Relaxed structures from a DFT study of the gas-phase abstraction RhCl(CO)2 + SiCl3 → Rh(CO)2 + SiCl4

They can include metastable forms and fragments. Learned potentials proposed many of the starting structures.

The reactants' complex (2 C, 4 Cl, 2 O, 1 Rh and 1 Si atoms, doublet), relaxed in ωB97X-D3(BJ):
10
pbc="F F F"
Rh 1.105 0.09 0.477
C 0.388 1.967 0.5
O -0.193 2.935 0.452
C 1.53 0.005 -1.393
O 1.823 -0.024 -2.489
Cl 0.917 -0.568 2.637
Cl -0.776 -2.897 0.245
Si -0.895 -0.881 0.073
Cl -1.573 -0.472 -1.817
Cl -2.326 -0.155 1.315
